Relaxed structures: F-43m YNiSb(100) on P4/nmm LaCuOS(001)

4 cells of YNiSb(100) on 5 of LaCuOS(001), with [01-1] along [120]; the film is strained by −0.7% and −0.7% in the plane and +0.5% along its normal. The learned potential PET-MAD placed the film on the substrate, for up to three pairs of terminations. DFT then relaxed up to 6 Å on each side of the interface, with the rest of the substrate held and the rest of the film rigid, and the same atoms of each slab alone.

The interface (30 Cu, 30 La, 28 Ni, 30 O, 30 S, 28 Sb and 28 Y atoms), relaxed in r2SCAN+rVV10:
204
Lattice="3.9645 7.929 0 -7.929 3.9645 0 0 0 60.48" pbc="T T F"
Cu -3.971 3.955 6.773
Cu -0.006 3.955 6.773
Cu -3.971 7.919 6.773
Cu -0.006 7.919 6.773
Cu 3.958 7.919 6.773
S 0.002 1.972 7.558
S -3.963 5.936 7.558
S 0.002 5.936 7.558
S -3.963 9.901 7.558
S 0.002 9.901 7.558
La -5.944 3.966 9.31
La -1.98 3.966 9.31
La -5.944 7.93 9.31
La -1.98 7.93 9.31
La 1.984 7.93 9.31
O -7.927 3.965 10.549
O -3.962 3.965 10.549
O 0.003 3.965 10.549
O -3.962 7.929 10.549
O 0.003 7.929 10.549
O -1.981 1.983 10.567
O -5.945 5.948 10.567
O -1.981 5.948 10.567
O 1.984 5.948 10.567
O -1.981 9.912 10.567
La -3.963 1.982 11.828
La 0.002 1.982 11.828
La -3.963 5.947 11.828
La 0.002 5.947 11.828
La -3.963 9.911 11.828
S -5.947 3.965 13.421
S -1.982 3.965 13.421
S 1.982 3.965 13.421
S -1.982 7.929 13.421
S 1.982 7.929 13.421
Cu 0 0 14.769
Cu -1.982 1.982 14.769
Cu -3.965 3.965 14.769
Cu 0 3.965 14.769
Cu -5.947 5.947 14.769
Cu -1.982 5.947 14.769
Cu 1.982 5.947 14.769
Cu -3.965 7.929 14.769
Cu 0 7.929 14.769
Cu -1.982 9.911 14.769
S -3.964 1.982 16.117
S 0 1.982 16.117
S -3.965 5.947 16.117
S 0 5.947 16.117
S -3.965 9.911 16.117
La -5.947 3.965 17.735
La -1.982 3.965 17.735
La 1.982 3.965 17.735
La -1.982 7.929 17.735
La 1.982 7.929 17.735
O 0 0 19.001
O -1.982 1.982 19.001
O -3.965 3.965 19.001
O 0 3.965 19.001
O -5.947 5.947 19.001
O -1.982 5.947 19.001
O 1.982 5.947 19.001
O -3.965 7.929 19.001
O 0 7.929 19.001
O -1.982 9.911 19.001
La -3.964 1.982 20.267
La 0 1.982 20.267
La -3.965 5.947 20.267
La 0 5.947 20.267
La -3.965 9.911 20.267
S -5.947 3.965 21.885
S -1.982 3.965 21.885
S 1.982 3.965 21.885
S -1.982 7.929 21.885
S 1.982 7.929 21.885
Cu 0 0 23.233
Cu -1.982 1.982 23.233
Cu -3.965 3.965 23.233
Cu 0 3.965 23.233
Cu -5.947 5.947 23.233
Cu -1.982 5.947 23.233
Cu 1.982 5.947 23.233
Cu -3.965 7.929 23.233
Cu 0 7.929 23.233
Cu -1.982 9.911 23.233
S -3.964 1.982 24.581
S 0 1.982 24.581
S -3.965 5.947 24.581
S 0 5.947 24.581
S -3.965 9.911 24.581
La -5.965 3.961 26.214
La -1.987 4.001 26.182
La 1.966 3.954 26.188
La -1.968 7.935 26.214
La 1.981 7.926 26.186
O -1.985 2.006 27.402
O 1.97 5.942 27.433
O -3.965 7.914 27.422
O -3.971 3.991 27.467
O -0.016 3.978 27.466
O -5.963 5.944 27.481
O -1.978 5.955 27.502
O 0.011 7.929 27.479
O 3.95 7.927 27.489
O -1.986 9.917 27.504
La -3.922 2.015 28.71
La -0.049 1.999 28.718
La -3.982 5.97 28.731
La -4.008 9.872 28.728
La 0.022 5.95 28.755
S -5.87 8.019 30.267
S -2.051 7.832 30.437
S 1.974 8.038 30.352
S -1.973 3.746 30.55
S -5.846 4.077 30.622
Cu -6.302 6.141 31.445
Cu 0.051 8.411 31.423
Cu -1.973 9.9 31.445
Cu -4.002 11.531 31.449
Cu -2.051 5.84 31.469
Ni -3.705 3.167 32.013
Ni 2.534 5.172 32.108
Y -1.47 2.039 32.994
Y -3.378 7.96 33.348
Y 0.301 6.143 33.5
Y -5.749 4.206 33.552
Sb 1.458 3.267 33.722
Sb -2.695 4.932 33.739
Sb -0.518 9.224 33.743
Sb 3.327 6.942 33.777
Ni -0.608 4.088 35.103
Ni 1.412 8.078 35.142
Ni -4.552 6.103 35.2
Ni -2.585 10.033 35.21
Sb -1.567 2.122 36.671
Sb 0.395 6.099 36.716
Sb -3.552 8.066 36.719
Y 1.38 3.123 36.801
Sb -5.547 4.116 36.756
Y -2.559 5.096 36.802
Y 3.377 7.088 36.818
Y -0.572 9.072 36.81
Ni 0.406 1.14 38.345
Ni -3.558 3.122 38.345
Ni 2.389 5.104 38.345
Ni -1.576 7.086 38.345
Y -1.576 2.131 39.931
Sb 1.398 3.122 39.931
Y -5.54 4.113 39.931
Sb -2.567 5.104 39.931
Y 0.406 6.095 39.931
Sb 3.38 7.086 39.931
Y -3.558 8.077 39.931
Sb -0.585 9.069 39.931
Ni -0.585 4.113 41.517
Ni -4.549 6.095 41.517
Ni 1.398 8.077 41.517
Ni -2.567 10.06 41.517
Sb -1.576 2.131 43.103
Y 1.398 3.122 43.103
Sb -5.54 4.113 43.103
Y -2.567 5.104 43.103
Sb 0.406 6.095 43.103
Y 3.38 7.086 43.103
Sb -3.558 8.077 43.103
Y -0.585 9.069 43.103
Ni 0.406 1.14 44.689
Ni -3.558 3.122 44.689
Ni 2.389 5.104 44.689
Ni -1.576 7.086 44.689
Y -1.576 2.131 46.275
Sb 1.398 3.122 46.275
Y -5.54 4.113 46.275
Sb -2.567 5.104 46.275
Y 0.406 6.095 46.275
Sb 3.38 7.086 46.275
Y -3.558 8.077 46.275
Sb -0.585 9.069 46.275
Ni -0.585 4.113 47.861
Ni -4.549 6.095 47.861
Ni 1.398 8.077 47.861
Ni -2.567 10.06 47.861
Sb -1.575 2.125 49.429
Y 1.396 3.127 49.429
Sb -5.535 4.121 49.428
Y -2.56 5.103 49.43
Sb 0.412 6.103 49.428
Y 3.387 7.085 49.43
Sb -3.557 8.072 49.429
Y -0.586 9.074 49.429
Ni 0.41 1.143 50.996
Ni -3.554 3.124 50.997
Ni 2.393 5.107 50.997
Ni -1.572 7.089 50.996
Y -1.607 2.061 52.576
Sb 1.394 3.13 52.615
Y -5.496 4.192 52.573
Sb -2.553 5.105 52.615
Y 0.451 6.174 52.573
Sb 3.394 7.088 52.615
Y -3.59 8.008 52.576
Sb -0.588 9.077 52.615
Ni -0.583 4.116 53.781
Ni -2.565 10.062 53.781

The strained slab of F-43m YNiSb(100) alone (28 Ni, 28 Sb and 28 Y atoms), relaxed in r2SCAN+rVV10:
84
Lattice="3.9645 7.929 0 -7.929 3.9645 0 0 0 34.56" pbc="T T F"
Ni -3.578 3.141 6.639
Ni 2.369 5.123 6.639
Y -1.51 2.108 7.791
Sb 1.38 3.15 7.76
Y -5.649 4.177 7.791
Sb -2.592 5.116 7.76
Y 0.298 6.159 7.791
Sb 3.355 7.099 7.76
Y -3.493 8.055 7.791
Sb -0.602 9.096 7.76
Ni -0.604 4.133 9.39
Ni -4.569 6.114 9.39
Ni 1.377 8.097 9.39
Ni -2.587 10.08 9.39
Sb -1.586 2.146 10.94
Y 1.383 3.152 10.944
Sb -5.569 4.138 10.94
Y -2.592 5.114 10.944
Sb 0.377 6.12 10.94
Y 3.355 7.097 10.944
Sb -3.569 8.093 10.94
Y -0.6 9.098 10.944
Ni 0.388 1.159 12.522
Ni -3.577 3.141 12.522
Ni 2.37 5.124 12.522
Ni -1.594 7.106 12.522
Y -1.594 2.15 14.107
Sb 1.379 3.141 14.107
Y -5.559 4.132 14.107
Sb -2.586 5.124 14.107
Y 0.388 6.115 14.107
Sb 3.361 7.106 14.107
Y -3.577 8.097 14.107
Sb -0.603 9.088 14.107
Ni -0.603 4.132 15.693
Ni -4.568 6.115 15.693
Ni 1.379 8.097 15.693
Ni -2.586 10.079 15.693
Sb -1.594 2.15 17.279
Y 1.379 3.141 17.279
Sb -5.559 4.132 17.279
Y -2.586 5.124 17.279
Sb 0.388 6.115 17.279
Y 3.361 7.106 17.279
Sb -3.577 8.097 17.279
Y -0.603 9.088 17.279
Ni 0.388 1.159 18.865
Ni -3.577 3.141 18.865
Ni 2.37 5.124 18.865
Ni -1.594 7.106 18.865
Y -1.594 2.15 20.451
Sb 1.379 3.141 20.451
Y -5.559 4.132 20.451
Sb -2.586 5.124 20.451
Y 0.388 6.115 20.451
Sb 3.361 7.106 20.451
Y -3.577 8.097 20.451
Sb -0.603 9.088 20.451
Ni -0.603 4.132 22.037
Ni -4.568 6.115 22.037
Ni 1.379 8.097 22.037
Ni -2.586 10.079 22.037
Sb -1.594 2.145 23.605
Y 1.378 3.147 23.606
Sb -5.553 4.14 23.605
Y -2.579 5.122 23.606
Sb 0.393 6.123 23.605
Y 3.368 7.105 23.606
Sb -3.576 8.091 23.605
Y -0.604 9.093 23.606
Ni 0.391 1.162 25.172
Ni -3.573 3.144 25.173
Ni 2.374 5.126 25.173
Ni -1.591 7.109 25.172
Y -5.515 4.212 26.749
Y 0.432 6.194 26.749
Y -1.626 2.081 26.753
Sb 1.376 3.15 26.792
Sb -2.572 5.125 26.791
Sb 3.375 7.107 26.791
Y -3.608 8.027 26.753
Sb -0.607 9.097 26.792
Ni -0.602 4.135 27.957
Ni -2.584 10.082 27.957
